Relaxed structures from a DFT study of an O vacancy near the interface of SiO2 on 4H-SiC(11-20)

They can include metastable forms and reference structures, such as a clean host or a free molecule. Learned potentials proposed many of the starting structures, and made any amorphous part.

A periodic cell (C160H8O113Si212, charge +2), relaxed in HSE06:
493
Lattice="10.6618 10.0772 0 -10.6618 10.0772 0 0.455 0.5969 26.1351" pbc="T T T"
C -2.558 12.191 0.542
C 8.105 12.19 0.543
C -4.246 9.519 0.62
C 6.416 9.519 0.622
Si -7.862 10.228 0.633
Si 2.8 10.23 0.634
C -7.835 12.152 0.597
C 2.828 12.153 0.596
Si 4.572 5.188 0.737
C -6.111 7.076 0.67
C 4.551 7.076 0.671
Si -4.319 7.619 0.674
Si 6.343 7.62 0.676
Si -2.545 10.287 0.729
Si 8.117 10.286 0.729
Si 4.573 15.265 0.736
Si 1.025 2.635 0.781
C 0.935 4.53 0.794
C -4.325 4.594 0.837
Si -0.739 5.351 0.802
C -0.611 7.22 0.753
C -9.583 9.512 0.76
C 1.079 9.513 0.761
Si 1.026 12.712 0.778
Si -4.331 12.802 0.783
Si 6.331 12.802 0.783
C 0.936 14.607 0.793
C -4.326 14.671 0.838
Si -0.738 15.428 0.802
C -0.611 17.297 0.753
Si 1.175 7.669 0.902
Si 1.175 17.746 0.902
Si -1.641 2.727 2.147
Si -1.64 12.804 2.146
Si 0.126 0.169 2.231
C -3.39 7.106 2.233
C 7.272 7.106 2.235
Si -1.615 7.77 2.242
C -6.988 9.614 2.205
C 3.674 9.615 2.205
C -1.647 9.657 2.241
C 9.015 9.656 2.242
Si -5.214 10.223 2.166
Si 0.126 10.247 2.231
Si 5.449 10.224 2.168
Si -6.964 12.742 2.193
Si 3.699 12.743 2.192
Si -1.614 17.847 2.243
C 0.12 2.053 2.272
C 3.684 4.549 2.254
C -1.634 4.618 2.283
Si -3.411 5.223 2.321
Si 1.912 5.16 2.298
Si -6.942 7.711 2.257
Si 3.719 7.711 2.257
C -5.201 12.111 2.269
C 0.12 12.131 2.27
C 5.462 12.111 2.269
C 3.685 14.626 2.254
C -1.634 14.695 2.283
Si 1.913 15.237 2.298
Si -3.41 15.3 2.322
C 1.985 7.03 2.384
C 1.985 17.107 2.384
C -4.305 9.614 3.731
C 6.357 9.614 3.733
C -7.869 12.134 3.749
C 2.793 12.134 3.747
C -2.529 12.163 3.728
C 8.133 12.163 3.729
Si 1.012 2.678 3.799
C -4.313 4.57 3.824
C 1.017 4.559 3.827
Si -0.75 5.212 3.813
Si 4.579 5.198 3.787
C -6.048 7.097 3.783
C -0.745 7.113 3.792
C 4.614 7.097 3.783
Si -4.282 7.73 3.77
Si 1.036 7.718 3.828
Si 6.38 7.731 3.771
C -9.634 9.607 3.772
C 1.028 9.608 3.771
Si -7.862 10.242 3.752
Si 2.8 10.243 3.752
Si -2.536 10.271 3.763
Si 8.126 10.271 3.764
Si -4.311 12.757 3.786
Si 1.013 12.755 3.798
Si 6.351 12.757 3.788
C -4.313 14.647 3.825
C 1.017 14.636 3.828
Si -0.749 15.289 3.813
Si 4.579 15.275 3.787
C -0.745 17.19 3.793
Si 1.037 17.795 3.829
Si 0.132 0.166 5.309
C 0.127 2.056 5.332
Si -1.646 2.691 5.293
C -1.644 4.578 5.337
C 3.687 4.571 5.325
Si -3.419 5.206 5.338
Si 1.914 5.202 5.339
C -3.407 7.103 5.316
C 7.256 7.103 5.318
Si -6.961 7.722 5.309
Si -1.638 7.732 5.317
Si 3.7 7.723 5.308
C -6.973 9.611 5.297
C -1.648 9.623 5.304
C 3.689 9.611 5.298
C 9.014 9.623 5.307
Si -5.199 10.242 5.283
Si 0.133 10.244 5.308
Si 5.463 10.243 5.285
C -5.2 12.134 5.32
C 0.128 12.134 5.331
C 5.463 12.135 5.322
Si -6.978 12.758 5.293
Si -1.644 12.769 5.291
Si 3.685 12.759 5.293
C 3.688 14.649 5.324
C -1.643 14.656 5.338
Si -3.417 15.285 5.337
Si 1.915 15.279 5.34
Si -1.637 17.81 5.318
C 1.924 7.097 5.354
C 1.924 17.174 5.355
C -6.075 7.099 6.846
C 4.587 7.099 6.846
Si -4.302 7.725 6.842
Si 6.36 7.728 6.842
C -4.311 9.614 6.834
C 6.352 9.614 6.837
Si -7.865 10.242 6.833
Si -2.535 10.248 6.836
Si 2.798 10.244 6.834
Si 8.127 10.249 6.839
C -7.869 12.137 6.84
C -2.537 12.142 6.839
C 2.795 12.137 6.837
C 8.125 12.142 6.841
Si -4.313 12.761 6.848
Si 1.016 2.685 6.86
C -4.309 4.574 6.871
C 1.022 4.572 6.874
Si -0.752 5.209 6.859
Si 4.579 5.205 6.851
C -0.746 7.105 6.856
Si 1.029 7.727 6.866
C -9.641 9.614 6.854
C 1.021 9.615 6.852
Si 1.019 12.762 6.859
Si 6.349 12.762 6.854
C -4.309 14.651 6.871
C 1.024 14.65 6.876
Si -0.748 15.286 6.858
Si 4.58 15.281 6.853
C -0.746 17.182 6.86
Si 1.03 17.803 6.869
C 0.124 2.063 8.407
Si -1.651 2.689 8.38
C -1.642 4.576 8.392
C 3.688 4.571 8.393
Si -3.417 5.207 8.393
Si 1.912 5.207 8.395
C -3.411 7.102 8.382
C 1.921 7.102 8.4
C 7.253 7.103 8.386
Si -6.966 7.722 8.373
Si -1.638 7.728 8.381
Si 3.694 7.726 8.368
C -6.978 9.613 8.378
C -1.648 9.618 8.379
C 3.685 9.612 8.379
C 9.014 9.617 8.384
Si -5.203 10.242 8.369
Si 0.129 10.248 8.383
Si 5.46 10.246 8.373
C -5.206 12.138 8.39
C 0.127 12.142 8.407
C 5.459 12.138 8.397
Si -6.983 12.761 8.37
Si -1.646 12.765 8.375
Si 3.682 12.761 8.371
C 3.691 14.65 8.393
C -1.64 14.654 8.394
Si -3.411 15.288 8.384
Si 1.919 15.283 8.399
C 1.921 17.179 8.404
Si -1.635 17.808 8.384
Si 0.127 20.325 8.385
Si 1.004 2.69 9.942
C -4.304 4.575 9.935
C 1.025 4.575 9.937
Si -0.752 5.209 9.914
Si 4.579 5.208 9.913
C -6.07 7.097 9.902
C -0.74 7.103 9.918
C 4.592 7.097 9.901
Si -4.296 7.725 9.909
Si 1.029 7.731 9.92
Si 6.364 7.732 9.906
C -9.65 9.62 9.932
C -4.316 9.617 9.917
C 1.014 9.622 9.928
C 6.346 9.616 9.921
Si -7.874 10.236 9.909
Si -2.538 10.244 9.907
Si 2.791 10.245 9.91
Si 8.123 10.247 9.912
C -7.882 12.132 9.914
C -2.543 12.142 9.921
C 2.789 12.136 9.905
C 8.118 12.139 9.925
Si -4.316 12.759 9.914
Si 1.018 12.766 9.942
Si 6.343 12.763 9.934
C -4.307 14.65 9.931
C 1.033 14.654 9.945
Si -0.735 15.287 9.908
Si 4.585 15.279 9.921
C -0.738 17.181 9.926
Si 1.035 17.805 9.929
C -1.64 4.578 11.448
C -3.384 7.111 11.443
Si -6.954 7.708 11.425
Si -1.613 7.735 11.447
Si 3.696 7.723 11.411
C -1.653 9.624 11.445
Si -5.219 10.244 11.443
Si -6.994 12.761 11.415
Si -1.648 12.763 11.444
Si 3.671 12.755 11.432
Si -3.384 15.297 11.414
C 0.106 2.077 11.509
Si -1.669 2.69 11.457
C 3.691 4.562 11.465
Si -3.414 5.209 11.459
Si 1.914 5.215 11.458
C 1.927 7.105 11.454
C 7.283 7.104 11.452
C -6.984 9.603 11.451
C 3.677 9.605 11.455
C 9.006 9.621 11.457
Si 5.441 10.249 11.45
Si 0.123 10.259 11.462
C -5.225 12.142 11.462
C 5.447 12.139 11.484
C 0.116 12.16 11.509
C 3.701 14.64 11.463
C -1.621 14.655 11.453
Si 1.94 15.287 11.469
C 1.93 17.181 11.465
Si -1.605 17.818 11.456
Si 0.119 20.332 11.466
C -6.008 7.046 12.904
C 4.645 7.049 12.89
Si 6.366 7.741 12.946
C -7.954 12.089 12.938
C 2.741 12.109 12.915
Si -0.67 15.311 12.937
C -4.285 4.572 13.018
C 1.05 4.621 13.021
Si -0.74 5.236 12.953
Si 4.591 5.201 12.976
C -0.712 7.116 12.993
Si -4.276 7.746 12.953
Si 1.064 7.754 12.992
C 1 9.624 12.999
C 6.305 9.619 12.996
C -4.356 9.652 12.992
Si -7.894 10.202 12.98
Si -2.568 10.219 12.972
Si 2.767 10.231 12.988
Si 8.08 10.225 12.982
C -2.572 12.122 12.982
C 8.081 12.12 12.997
Si -4.31 12.749 12.971
Si 6.326 12.764 13.035
C -4.3 14.631 13.011
Si 4.6 15.239 13.005
C -0.708 17.186 13.014
Si 1.084 17.821 13.014
C 0.996 19.695 13.009
Si 0.975 2.727 13.055
Si 1.027 12.796 13.056
C 1.098 14.699 13.053
Si -3.224 15.398 14.243
Si -7.031 12.734 14.297
Si -1.697 2.735 14.444
Si -6.784 7.704 14.401
Si 3.847 7.678 14.394
Si 3.572 12.674 14.437
Si -1.67 12.772 14.432
C 3.651 4.541 14.511
C -1.636 4.615 14.472
Si -3.386 5.311 14.494
Si 1.912 5.358 14.537
C 7.239 7.095 14.544
C -3.401 7.174 14.501
C 2.062 7.215 14.517
Si -1.64 7.705 14.517
C 3.715 9.514 14.492
C 8.967 9.54 14.469
C -6.93 9.563 14.488
C -1.669 9.562 14.458
Si 0.043 10.214 14.5
Si 10.684 10.211 14.505
C -1.594 14.663 14.473
C 2.093 17.307 14.539
Si -1.627 17.769 14.546
C 0.049 2.035 14.586
Si -5.188 10.245 14.59
Si 5.44 10.22 14.579
C 0.073 12.112 14.584
C 5.36 12.117 14.568
C -5.253 12.211 14.555
C 3.732 14.578 14.589
Si 2.016 15.417 14.601
H -2.16 9.935 15.363
H 8.484 9.928 15.373
H 2.882 12.162 15.637
O 4.76 7.209 15.716
O -5.898 7.312 15.745
O -4.93 13.08 15.695
O 0.952 5.054 15.801
O -0.957 6.926 15.837
O 3.07 9.449 15.805
O 6.195 9.438 15.827
O -4.442 9.497 15.839
O -7.627 9.559 15.769
O 0.973 15.149 15.822
O -4.236 5.024 15.856
Si -0.66 5.317 15.905
O 0.568 9.472 15.853
H -7.282 12.629 15.919
O 5.488 12.772 15.856
Si -0.622 15.393 15.925
O -0.97 16.989 15.865
O 0.544 19.54 15.856
O 0.357 2.431 15.965
Si -4.353 7.841 15.981
Si 6.261 7.813 16.005
Si 1.775 8.404 15.965
O -2.192 12.412 15.956
O 8.473 12.413 15.97
O 0.344 12.523 15.967
Si -6.213 14.058 16.048
Si 4.994 14.356 15.994
Si 1.795 18.517 15.964
Si -0.952 2.805 16.94
Si -0.959 12.873 16.938
O -1.044 4.424 17.207
O -1.069 14.496 17.198
O 1.652 7.601 17.345
O 1.686 17.726 17.35
O 6.907 7.434 17.438
O -3.702 7.509 17.424
O 4.356 14.673 17.423
O 4.408 4.656 17.455
O -0.929 2.075 18.337
O -0.959 12.149 18.337
Si -3.491 8.121 18.927
Si 7.142 8.095 18.934
Si 1.714 7.797 18.951
O 8.582 8.838 18.97
O -2.061 8.888 18.987
Si 4.543 14.368 18.994
Si 1.714 17.898 18.959
O -4.81 9.034 19.145
O 5.835 9.025 19.131
Si -6.102 14.38 19.061
O -7.386 8.102 19.248
O 3.285 8.063 19.212
O 0.61 8.91 19.342
O -6.736 12.94 19.266
O 3.993 12.906 19.302
O 0.589 19.001 19.334
O -4.537 14.381 19.371
O 6.104 14.423 19.369
O -6.864 10.489 19.605
O 3.738 10.451 19.631
O 1.399 6.471 19.832
O 1.389 16.57 19.827
Si -1.341 2.124 19.901
O 3.764 5.381 19.905
Si -6.248 9.047 19.874
Si 4.395 9.028 19.865
Si -1.32 12.2 19.913
O 3.727 15.43 19.862
Si -0.834 9.214 20.014
Si -0.86 19.281 20.002
O -3.449 7.074 20.141
O -2.871 12.547 20.134
O 7.776 12.573 20.097
O 7.169 7.054 20.152
O 1.711 1.955 20.276
Si -7.357 11.834 20.26
Si 3.313 11.833 20.267
O 1.723 12.074 20.27
O 9.638 10.736 20.441
O -0.961 10.749 20.46
Si 6.877 13.787 20.643
O -0.479 3.195 20.737
O -0.473 13.298 20.724
Si -3.761 13.768 20.668
Si 2.458 5.719 20.808
Si 2.461 15.805 20.785
Si 0.999 2.968 21.321
O -2.927 4.874 21.337
Si 1.007 13.074 21.318
O -2.921 14.949 21.347
O 1.776 4.383 21.37
O -0.932 8.422 21.405
O 4.587 8.637 21.415
O -6.071 8.679 21.431
O 1.757 14.497 21.392
O -0.95 18.493 21.396
Si -3.484 6.36 21.593
Si -3.497 16.429 21.613
O -4.84 13.308 21.746
O 5.83 13.302 21.745
O -6.926 11.889 21.805
O 3.733 11.869 21.819
O 3.005 6.618 22.036
O 3.02 16.714 22.004
O -5.006 6.386 22.152
O 5.646 6.358 22.179
Si -6.255 7.387 22.39
Si 4.4 7.37 22.402
O -2.551 7.016 22.732
Si -5.647 12.292 22.689
Si 5.016 12.292 22.684
O -2.56 17.095 22.738
O 1.022 2.315 22.805
Si -1.671 8.363 22.834
O 1.018 12.405 22.797
Si -1.675 18.442 22.833
O -4.751 11.012 23.014
O 5.909 11.009 23.017
O -2.666 9.587 23.15
O 7.994 9.587 23.152
O -6.264 7.89 23.919
O 4.398 7.894 23.921
O -0.529 8.283 23.982
Si -3.459 10.744 23.95
Si 7.2 10.744 23.951
O -2.577 12.105 23.959
O 8.086 12.102 23.962
O -6.12 13 24.044
O 4.547 13.001 24.043
O -0.529 18.362 23.977
O -0.617 3.768 24.073
O -0.618 13.849 24.075
Si 0.862 3.137 24.187
Si 0.863 13.218 24.183
O 2.227 4.021 24.365
O 2.229 14.101 24.366
O -3.064 4.556 24.465
O -3.065 14.634 24.465
Si -2.011 3.303 24.776
Si -2.01 13.381 24.777
Si 3.643 3.668 25.141
Si 3.646 13.745 25.138
Si -6.703 8.346 25.393
Si 3.959 8.348 25.396
Si -0.359 8.977 25.423
O -4.176 10.471 25.405
O 6.485 10.47 25.407
Si -0.359 19.053 25.421
Si -2.89 5.786 25.532
O -3.211 7.406 25.488
O 7.45 7.406 25.489
O -6.79 9.982 25.499
O 3.873 9.983 25.501
O -1.514 10.108 25.546
O 9.148 10.106 25.547
Si -2.89 15.864 25.534
O 4.32 5.092 25.555
O 0.966 9.951 25.556
O 0.768 12.529 25.648
O 4.321 15.169 25.555
O 0.966 20.028 25.555
O 0.768 2.45 25.652
O -1.282 5.64 25.706
O 2.474 7.741 25.722
O -1.283 15.717 25.707
O 2.473 17.818 25.722
H -4.649 12.963 25.754
H 6.014 12.962 25.754
H 1.915 5.526 26.058
H 1.915 15.604 26.058

A periodic cell (C160H8O113Si212, charge +1, net moment 1 μB), relaxed in HSE06:
493
Lattice="10.6618 10.0772 0 -10.6618 10.0772 0 0.455 0.5969 26.1351" pbc="T T T"
C -2.558 12.191 0.542
C 8.107 12.191 0.541
C -4.248 9.519 0.617
C 6.417 9.519 0.622
Si -7.862 10.231 0.634
Si 2.801 10.227 0.631
C -7.836 12.154 0.593
C 2.828 12.152 0.596
Si 4.574 5.187 0.734
C -6.11 7.076 0.669
C 4.551 7.075 0.666
Si -4.318 7.619 0.675
Si 6.344 7.62 0.676
Si -2.546 10.287 0.728
Si 8.118 10.287 0.731
Si 4.573 15.265 0.738
Si 1.023 2.634 0.771
C 0.935 4.53 0.792
C -4.325 4.594 0.837
Si -0.739 5.351 0.803
C -0.612 7.22 0.752
C -9.582 9.514 0.764
C 1.08 9.512 0.76
Si 1.026 12.712 0.779
Si -4.331 12.803 0.782
Si 6.333 12.802 0.783
C 0.936 14.607 0.796
C -4.324 14.672 0.837
Si -0.737 15.429 0.804
C -0.61 17.298 0.754
Si 1.176 7.668 0.901
Si 1.177 17.747 0.904
Si -1.641 2.727 2.148
Si -1.641 12.804 2.147
Si 0.126 0.169 2.234
C -3.391 7.106 2.234
C 7.272 7.106 2.234
Si -1.615 7.77 2.243
C -6.988 9.615 2.205
C 3.674 9.614 2.203
C -1.648 9.657 2.24
C 9.015 9.656 2.243
Si -5.214 10.223 2.166
Si 0.126 10.246 2.231
Si 5.449 10.223 2.169
Si -6.965 12.742 2.191
Si 3.699 12.742 2.194
Si -1.614 17.847 2.245
C 0.119 2.053 2.265
C 3.684 4.549 2.251
C -1.635 4.618 2.283
Si -3.411 5.223 2.323
Si 1.912 5.159 2.298
Si -6.942 7.711 2.259
Si 3.72 7.71 2.255
C -5.202 12.111 2.266
C 0.119 12.13 2.27
C 5.462 12.111 2.269
C 3.685 14.626 2.255
C -1.634 14.696 2.284
Si 1.913 15.236 2.301
Si -3.411 15.3 2.323
C 1.985 7.029 2.382
C 1.985 17.107 2.386
C -4.306 9.614 3.73
C 6.356 9.614 3.733
C -7.87 12.134 3.745
C 2.793 12.133 3.747
C -2.529 12.163 3.728
C 8.133 12.163 3.729
Si 1.011 2.677 3.797
C -4.314 4.569 3.825
C 1.016 4.558 3.826
Si -0.751 5.211 3.815
Si 4.577 5.197 3.787
C -6.049 7.097 3.784
C -0.746 7.112 3.791
C 4.613 7.097 3.781
Si -4.283 7.73 3.772
Si 1.036 7.717 3.829
Si 6.38 7.73 3.772
C -9.635 9.607 3.773
C 1.027 9.607 3.77
Si -7.862 10.242 3.754
Si 2.8 10.242 3.752
Si -2.536 10.27 3.765
Si 8.126 10.27 3.767
Si -4.312 12.756 3.787
Si 1.012 12.754 3.8
Si 6.35 12.756 3.79
C -4.314 14.646 3.824
C 1.017 14.636 3.83
Si -0.75 15.288 3.817
Si 4.578 15.274 3.791
C -0.745 17.19 3.794
Si 1.036 17.794 3.832
Si 0.131 0.165 5.312
C 0.126 2.055 5.329
Si -1.647 2.69 5.296
C -1.645 4.577 5.338
C 3.686 4.57 5.321
Si -3.42 5.205 5.342
Si 1.912 5.2 5.341
C -3.408 7.102 5.317
C 7.254 7.102 5.318
Si -6.963 7.721 5.313
Si -1.639 7.731 5.32
Si 3.699 7.721 5.309
C -6.975 9.61 5.298
C -1.649 9.623 5.304
C 3.688 9.61 5.297
C 9.012 9.622 5.308
Si -5.2 10.241 5.286
Si 0.132 10.243 5.31
Si 5.462 10.242 5.288
C -5.201 12.134 5.318
C 0.127 12.133 5.331
C 5.462 12.134 5.322
Si -6.979 12.757 5.293
Si -1.646 12.768 5.295
Si 3.684 12.758 5.296
C 3.686 14.648 5.326
C -1.644 14.655 5.34
Si -3.419 15.283 5.34
Si 1.913 15.278 5.346
Si -1.638 17.809 5.323
C 1.923 7.096 5.353
C 1.922 17.173 5.357
C -6.078 7.098 6.848
C 4.585 7.098 6.844
Si -4.304 7.724 6.845
Si 6.358 7.726 6.846
C -4.313 9.613 6.834
C 6.35 9.613 6.837
Si -7.866 10.241 6.837
Si -2.537 10.247 6.839
Si 2.797 10.243 6.836
Si 8.125 10.247 6.843
C -7.871 12.136 6.836
C -2.538 12.141 6.839
C 2.794 12.136 6.838
C 8.123 12.14 6.842
Si 1.014 2.683 6.862
C -4.311 4.573 6.872
C 1.02 4.571 6.874
Si -0.754 5.207 6.863
Si 4.577 5.203 6.851
C -0.748 7.103 6.857
Si 1.027 7.725 6.868
C -9.643 9.613 6.855
C 1.019 9.613 6.852
Si -4.315 12.761 6.85
Si 1.017 12.761 6.864
Si 6.347 12.761 6.858
C 1.021 14.649 6.879
C -4.311 14.65 6.87
Si -0.751 15.285 6.865
Si 4.577 15.28 6.858
C -0.748 17.181 6.862
Si 1.028 17.802 6.874
C 0.122 2.062 8.407
Si -1.653 2.687 8.384
C -1.646 4.575 8.394
C 3.685 4.57 8.386
Si -3.42 5.205 8.398
Si 1.911 5.205 8.4
C -3.414 7.1 8.383
C 1.919 7.1 8.4
C 7.25 7.101 8.387
Si -6.969 7.721 8.378
Si -1.64 7.726 8.385
Si 3.693 7.723 8.371
C -6.981 9.61 8.38
C -1.65 9.616 8.379
C 3.683 9.611 8.378
C 9.012 9.616 8.386
Si -5.205 10.241 8.373
Si 0.126 10.247 8.387
Si 5.458 10.244 8.377
C -5.208 12.137 8.386
C 0.124 12.14 8.407
C 5.457 12.137 8.398
Si -6.986 12.758 8.371
Si -1.65 12.764 8.381
Si 3.679 12.76 8.376
C 3.687 14.649 8.396
C -1.643 14.653 8.398
Si -3.415 15.285 8.392
Si 1.914 15.282 8.407
C 1.917 17.178 8.407
Si -1.638 17.805 8.391
Si 0.126 20.323 8.391
Si 1.006 2.686 9.947
C -4.307 4.573 9.938
C 1.021 4.573 9.939
Si -0.753 5.206 9.918
Si 4.578 5.203 9.911
C -6.075 7.096 9.906
C -0.742 7.101 9.918
C 4.589 7.095 9.898
Si -4.299 7.723 9.913
Si 1.027 7.728 9.925
Si 6.362 7.727 9.914
C -9.653 9.618 9.935
C -4.319 9.613 9.916
C 1.011 9.62 9.929
C 6.344 9.614 9.922
Si -7.876 10.238 9.915
Si -2.542 10.243 9.911
Si 2.788 10.242 9.913
Si 8.121 10.245 9.919
C -7.882 12.131 9.905
C -2.546 12.14 9.922
C 2.785 12.134 9.906
C 8.118 12.139 9.927
Si -4.321 12.759 9.918
Si 1.012 12.764 9.948
Si 6.341 12.761 9.939
C -4.308 14.649 9.931
C 1.025 14.652 9.949
Si -0.746 15.284 9.922
Si 4.579 15.279 9.93
C -0.743 17.178 9.931
Si 1.029 17.804 9.936
C 3.681 4.557 11.44
C -3.385 7.106 11.443
Si -6.962 7.711 11.433
Si 3.695 7.716 11.416
C -1.657 9.62 11.446
Si -5.225 10.244 11.446
Si -7.003 12.753 11.427
Si 3.664 12.755 11.436
Si -3.4 15.287 11.443
C 0.111 2.078 11.515
Si -1.663 2.688 11.463
C -1.633 4.576 11.454
Si -3.411 5.207 11.464
Si 1.916 5.21 11.465
C 1.925 7.102 11.455
C 7.276 7.099 11.455
Si -1.614 7.733 11.451
C -6.99 9.604 11.459
C 3.675 9.602 11.454
C 9.004 9.618 11.459
Si 5.439 10.247 11.454
Si 0.118 10.257 11.465
C -5.229 12.136 11.452
C 5.441 12.139 11.484
C 0.108 12.157 11.51
Si -1.66 12.761 11.454
C 3.689 14.639 11.469
C -1.634 14.651 11.462
Si 1.922 15.286 11.481
C 1.923 17.18 11.469
Si -1.613 17.811 11.465
Si 0.119 20.333 11.474
C -6.013 7.042 12.905
C 4.639 7.032 12.889
C -7.919 12.12 12.934
C 2.73 12.11 12.915
C -4.288 4.571 13.019
C 1.074 4.621 13.043
Si -0.721 5.231 12.962
Si 4.573 5.166 12.956
C -0.709 7.113 12.994
Si -4.279 7.743 12.952
Si 1.066 7.748 12.998
Si 6.365 7.729 12.955
C -4.36 9.642 12.989
C 0.996 9.621 13.001
C 6.301 9.618 12.995
Si -7.895 10.235 12.993
Si -2.576 10.219 12.975
Si 2.762 10.231 12.986
Si 8.079 10.222 12.987
C -2.583 12.119 12.988
C 8.079 12.119 12.996
Si -4.334 12.742 12.975
Si 6.325 12.764 13.036
C -4.317 14.624 12.994
Si 4.593 15.239 13.009
Si -0.724 15.305 12.972
C -0.718 17.184 13.02
Si 1.074 17.822 13.02
C 0.997 19.698 13.013
Si 1.01 2.721 13.065
Si 1.013 12.799 13.059
C 1.068 14.699 13.06
Si -1.691 2.733 14.439
Si -6.791 7.703 14.403
Si 3.848 7.677 14.387
Si -7.083 12.695 14.447
Si 3.564 12.676 14.436
Si -1.693 12.784 14.444
Si -3.408 15.345 14.444
C 3.707 4.53 14.549
C -1.63 4.613 14.472
Si -3.381 5.306 14.492
C 7.225 7.12 14.543
C -3.399 7.168 14.497
C 2.067 7.217 14.524
Si -1.639 7.701 14.516
C 3.715 9.517 14.486
C 8.968 9.538 14.474
C -6.935 9.558 14.497
C -1.673 9.557 14.457
Si 0.034 10.218 14.499
Si 10.684 10.21 14.509
C -1.663 14.67 14.496
C 2.086 17.298 14.538
Si -1.651 17.759 14.545
C 0.052 2.034 14.59
Si 1.963 5.349 14.578
Si -5.191 10.245 14.591
Si 5.436 10.227 14.573
C 0.057 12.117 14.584
C 5.352 12.122 14.563
C -5.27 12.185 14.554
C 3.72 14.578 14.593
Si 1.992 15.413 14.602
H -2.164 9.931 15.362
H 8.483 9.93 15.376
H 2.876 12.16 15.635
O 4.761 7.221 15.723
O -5.894 7.297 15.74
H -7.726 12.224 15.691
O -4.932 12.994 15.711
O 0.959 5.061 15.816
O -0.956 6.926 15.837
O -7.608 9.512 15.791
O -4.441 9.486 15.836
O 3.07 9.464 15.797
O 6.178 9.468 15.838
Si -5.605 14.516 15.833
O 0.944 15.147 15.818
O -4.235 5.016 15.851
Si -0.65 5.317 15.905
O 0.567 9.479 15.851
O 5.476 12.771 15.857
Si -0.658 15.384 15.924
O -0.988 16.986 15.87
O 0.552 19.538 15.858
O 0.334 2.434 15.973
Si -4.352 7.834 15.974
Si 6.271 7.841 15.994
Si 1.779 8.416 15.956
O -2.192 12.389 15.972
O 8.456 12.42 15.962
O 0.342 12.519 15.968
Si 4.99 14.358 15.99
Si 1.792 18.503 15.964
Si -0.973 2.812 16.935
Si -0.959 12.866 16.941
O -1.056 4.43 17.207
O -1.072 14.486 17.215
O 4.676 4.75 17.347
O 1.665 7.623 17.342
O -3.695 7.503 17.419
O 6.92 7.467 17.433
O 4.369 14.681 17.427
O 1.681 17.712 17.353
O -0.962 2.079 18.334
O -0.946 12.14 18.343
Si 1.73 7.813 18.944
Si -3.475 8.117 18.919
Si 7.163 8.122 18.924
Si -6.021 14.415 18.925
O -2.048 8.891 18.983
O 8.596 8.88 18.97
Si 4.558 14.385 18.996
Si 1.721 17.91 18.954
O 5.855 9.048 19.134
O -6.7 12.985 19.131
O -7.385 8.137 19.245
O 3.296 8.093 19.217
O -4.792 9.024 19.154
O 0.621 8.918 19.349
O 3.986 12.936 19.321
O 0.601 19.015 19.331
O -4.493 14.385 19.396
O 6.119 14.417 19.377
O -6.804 10.527 19.564
O 3.772 10.476 19.63
O 3.795 5.395 19.773
O 1.424 6.476 19.808
O 1.404 16.584 19.832
Si -1.32 2.143 19.905
Si 4.415 9.046 19.864
Si -6.236 9.074 19.863
Si -1.304 12.2 19.916
O 3.755 15.463 19.861
Si -0.824 9.219 20.014
Si -0.842 19.308 20
O -3.422 7.067 20.132
O 7.205 7.082 20.144
O 7.799 12.578 20.143
O 1.762 1.979 20.22
Si -7.299 11.9 20.16
O -2.851 12.546 20.159
Si 3.322 11.844 20.271
O 1.73 12.066 20.274
O -0.947 10.751 20.47
O 9.678 10.76 20.453
O -0.431 3.218 20.71
Si 2.525 5.713 20.728
O -0.455 13.304 20.72
Si -3.718 13.788 20.686
Si 6.885 13.791 20.66
Si 2.48 15.817 20.781
Si 1.055 2.981 21.277
O 1.85 4.383 21.316
Si 1.022 13.08 21.314
O -2.857 14.977 21.329
O -2.926 4.88 21.358
O -0.93 8.425 21.404
O -6.084 8.709 21.427
O 4.614 8.655 21.415
O 1.786 14.497 21.378
O -0.934 18.515 21.392
Si -3.477 6.371 21.59
Si -3.454 16.447 21.598
O -6.861 11.985 21.707
O 3.734 11.873 21.827
O 5.829 13.31 21.757
O -4.75 13.36 21.821
O 3.069 6.597 21.971
O 3.027 16.725 22.007
O -5.001 6.416 22.139
O 5.692 6.375 22.169
Si -6.253 7.412 22.382
Si 4.433 7.372 22.382
O -2.549 7.025 22.736
Si -5.625 12.324 22.669
Si 5.018 12.294 22.69
O -2.528 17.106 22.738
O 1.06 2.343 22.772
Si -1.67 8.371 22.832
O 1.027 12.417 22.796
Si -1.656 18.457 22.829
O -4.762 11.019 23.006
O 5.911 11.011 23.019
O -2.67 9.593 23.147
O 8.003 9.594 23.152
O -6.261 7.903 23.916
O 4.391 7.882 23.909
Si -3.471 10.748 23.943
O -0.528 8.29 23.98
Si 7.203 10.746 23.952
O -2.582 12.105 23.961
O 8.087 12.104 23.964
O -6.143 12.985 24.034
O -0.512 18.376 23.975
O -0.614 3.761 24.056
O 4.547 12.999 24.051
O -0.619 13.848 24.076
Si 0.872 3.145 24.164
Si 0.865 13.223 24.183
O 2.227 4.042 24.362
O 2.229 14.107 24.369
O -3.061 4.555 24.465
O -3.063 14.636 24.465
Si -2.005 3.304 24.774
Si -2.012 13.38 24.776
Si 3.64 3.67 25.134
Si 3.645 13.747 25.142
Si -6.701 8.349 25.392
Si 3.959 8.343 25.386
Si -0.359 8.979 25.423
O -4.179 10.469 25.4
O 6.487 10.469 25.407
Si -0.355 19.057 25.424
Si -2.888 5.785 25.533
O -3.208 7.405 25.489
O 7.452 7.407 25.488
O -6.79 9.984 25.501
O 3.872 9.979 25.496
O -1.512 10.11 25.547
O 9.15 10.107 25.549
Si -2.888 15.866 25.534
O 0.777 2.454 25.631
O 4.327 5.089 25.55
O 0.967 9.952 25.554
O 0.77 12.53 25.647
O 4.322 15.171 25.557
O 0.968 20.032 25.558
O -1.279 5.634 25.704
O 2.473 7.74 25.719
H -4.648 12.966 25.75
O -1.281 15.72 25.707
O 2.474 17.82 25.722
H 6.016 12.962 25.754
H 1.913 5.528 26.057
H 1.916 15.605 26.061
